Relaxed structures: I41/amd Sn(110) on P42/nmc ZrO2(100)

6 cells of Sn(110) on 4 of ZrO2(100), with [001] along [011]; the film is strained by −0.4% and −4.7% in the plane and +2.5% along its normal. The learned potential PET-MAD placed the film on the substrate, for up to three pairs of terminations. DFT then relaxed up to 6 Å on each side of the interface, with the rest of the substrate held and the rest of the film rigid, and the same atoms of each slab alone.

The interface (O88Sn36Zr44), relaxed in r2SCAN+rVV10:
168
Lattice="3.5958 5.2012 0 -10.7875 5.2012 0 0 0 44.8" pbc="T T F"
O -1.799 0.977 6.681
O -5.395 3.428 6.736
O -1.799 3.429 6.736
O 1.797 3.428 6.736
O -8.991 6.178 6.681
O -5.395 6.178 6.681
O -1.799 6.178 6.681
O -5.395 8.63 6.736
Zr -3.596 2.107 7.02
Zr 0 2.107 7.02
Zr -7.192 7.308 7.02
Zr -3.596 7.309 7.02
Zr -8.989 4.759 8.285
Zr -5.393 4.759 8.285
Zr -1.797 4.759 8.285
Zr 1.799 4.759 8.285
O 0.001 0.749 8.539
O -7.19 5.95 8.539
O -3.594 5.95 8.539
O 0.001 5.95 8.539
O -3.597 3.389 8.573
O -0.001 3.389 8.573
O -7.193 8.59 8.573
O -3.597 8.59 8.573
O -5.396 4.185 10.349
O -1.8 4.185 10.349
O 1.796 4.185 10.349
O -5.396 9.386 10.349
O -1.797 1.598 10.504
Zr -3.593 2.546 10.507
Zr 0.003 2.546 10.507
O -8.989 6.799 10.504
O -5.393 6.799 10.504
O -1.797 6.799 10.504
Zr -7.189 7.747 10.507
Zr -3.593 7.747 10.507
O 0 1.041 12.191
O -7.192 3.642 12.191
O -3.596 3.642 12.191
O 0 3.642 12.191
Zr -8.99 5.201 12.191
Zr -5.394 5.201 12.191
Zr -1.798 5.201 12.191
Zr 1.798 5.201 12.191
O -7.192 6.242 12.191
O -3.596 6.242 12.191
O 0 6.242 12.191
O -7.192 8.843 12.191
O -1.798 1.56 13.989
Zr -3.596 2.601 13.989
Zr 0 2.601 13.989
O -5.394 4.16 13.989
O -1.798 4.16 13.989
O 1.798 4.16 13.989
O -8.99 6.761 13.989
O -5.394 6.761 13.989
O -1.798 6.761 13.989
Zr -7.192 7.802 13.989
Zr -3.596 7.802 13.989
O -5.394 9.361 13.989
O 0 1.041 15.787
O -7.192 3.642 15.787
O -3.596 3.642 15.787
O 0 3.642 15.787
Zr -8.99 5.201 15.787
Zr -5.394 5.201 15.787
Zr -1.798 5.201 15.787
Zr 1.798 5.201 15.787
O -7.192 6.242 15.787
O -3.596 6.242 15.787
O 0 6.242 15.787
O -7.192 8.843 15.787
O -1.798 1.56 17.585
Zr -3.596 2.601 17.585
Zr 0 2.601 17.585
O -5.394 4.16 17.585
O -1.798 4.16 17.585
O 1.798 4.16 17.585
O -8.99 6.761 17.585
O -5.394 6.761 17.585
O -1.798 6.761 17.585
Zr -7.192 7.802 17.585
Zr -3.596 7.802 17.585
O -5.394 9.361 17.585
O 0 1.041 19.383
O -7.192 3.642 19.383
O -3.596 3.642 19.383
O 0 3.642 19.383
Zr -8.99 5.201 19.383
Zr -5.394 5.201 19.383
Zr -1.798 5.201 19.383
Zr 1.798 5.201 19.383
O -7.192 6.242 19.383
O -3.596 6.242 19.383
O 0 6.242 19.383
O -7.192 8.843 19.383
O -1.791 1.584 21.106
Zr -3.593 2.556 21.113
Zr -0.003 2.571 21.113
O -5.394 6.786 21.139
O -1.792 6.779 21.132
Zr -7.188 7.772 21.124
Zr -3.593 7.772 21.125
O -5.433 4.176 21.193
O -1.754 4.172 21.198
O 1.826 4.185 21.2
O -9.001 6.783 21.169
O -5.434 9.395 21.198
O -3.615 3.592 22.935
O -7.282 3.561 22.977
O 0.092 3.562 22.985
O -7.209 6.124 22.982
O -3.566 6.135 22.971
O 0.058 6.171 22.983
O -7.182 8.754 23.005
O -0.07 0.948 23.055
Zr -5.398 5.005 23.139
Zr -1.763 5.003 23.134
Zr 1.786 4.985 23.139
Zr -9.008 5.014 23.154
Zr -3.641 2.444 24.589
Zr -0.056 2.377 24.636
Zr -7.18 7.498 24.603
Zr -3.538 7.509 24.58
O -5.425 3.722 24.717
O -1.783 3.677 24.668
O -1.753 6.422 24.744
O -5.379 6.479 24.721
O -9.001 6.475 24.764
O 1.828 3.8 24.884
O -5.402 9.014 24.898
O -1.858 1.189 24.978
Sn 2.002 5.014 26.732
Sn -9.233 4.642 26.93
Sn -3.95 3.822 27.528
Sn -2.807 6.731 27.608
Sn -0.327 2.977 27.728
Sn -7.095 7.216 27.794
Sn -1.072 5.186 29.466
Sn -5.294 5.681 29.469
Sn -2.729 2.268 29.645
Sn -9.459 6.771 29.624
Sn -3.542 8.53 29.778
Sn -7.521 9.423 29.808
Sn 0.94 4.295 31.708
Sn -3.206 5.157 31.68
Sn -0.83 1.83 31.843
Sn -5.029 2.64 31.807
Sn -7.39 6.134 31.791
Sn -5.624 8.648 31.839
Sn -1.953 3.556 33.919
Sn -6.149 4.423 33.919
Sn -10.344 5.29 33.919
Sn -0.155 6.157 33.919
Sn -4.351 7.023 33.919
Sn -8.546 7.89 33.919
Sn 0.139 3.108 36.057
Sn -4.056 3.975 36.057
Sn -8.252 4.842 36.057
Sn 1.937 5.709 36.057
Sn -2.259 6.576 36.057
Sn -6.454 7.443 36.057
Sn -2.84 2.254 38.14
Sn -1.042 4.855 38.14
Sn -5.237 5.722 38.14
Sn -9.432 6.589 38.14
Sn -3.439 8.322 38.14
Sn -7.635 9.189 38.14

The strained slab of I41/amd Sn(110) alone (Sn36), relaxed in r2SCAN+rVV10:
36
Lattice="3.5958 5.2012 0 -10.7875 5.2012 0 0 0 24" pbc="T T F"
Sn -0.765 0.851 6.699
Sn 1.033 3.452 6.699
Sn -3.163 4.318 6.698
Sn -7.358 5.184 6.698
Sn -1.365 6.919 6.698
Sn -5.56 7.784 6.698
Sn -2.545 2.09 8.694
Sn -0.747 4.69 8.694
Sn -4.942 5.556 8.695
Sn -9.135 6.426 8.695
Sn -3.144 8.157 8.695
Sn -7.337 9.026 8.695
Sn -0.185 2.19 10.891
Sn -4.38 3.057 10.891
Sn 1.613 4.791 10.89
Sn -2.582 5.658 10.891
Sn -6.779 6.521 10.891
Sn -4.982 9.122 10.891
Sn -1.729 3.644 13.035
Sn -5.924 4.511 13.035
Sn -10.119 5.378 13.035
Sn 0.069 6.244 13.035
Sn -4.126 7.111 13.035
Sn -8.321 7.978 13.035
Sn 0.363 3.196 15.173
Sn -3.832 4.063 15.173
Sn -8.027 4.93 15.173
Sn 2.161 5.797 15.173
Sn -2.034 6.664 15.173
Sn -6.229 7.531 15.173
Sn -2.615 2.342 17.257
Sn -0.818 4.943 17.257
Sn -5.013 5.81 17.257
Sn -9.208 6.677 17.257
Sn -3.215 8.41 17.257
Sn -7.41 9.277 17.257
